Relaxed crystal structures

LiTaTeO6 (R3), relaxed in r2SCAN:
{"group": "R3", "cell": {"a": 5.124, "c": 13.428}, "sites": [["Li", "3a", 0, 0, 0], ["Ta", "3a", 0, 0, 0.28], ["Te", "3a", 0, 0, 0.7807], ["O", "9b", 0.0137, 0.4064, 0.536], ["O", "9b", 0.0458, 0.7065, 0.3691]]}
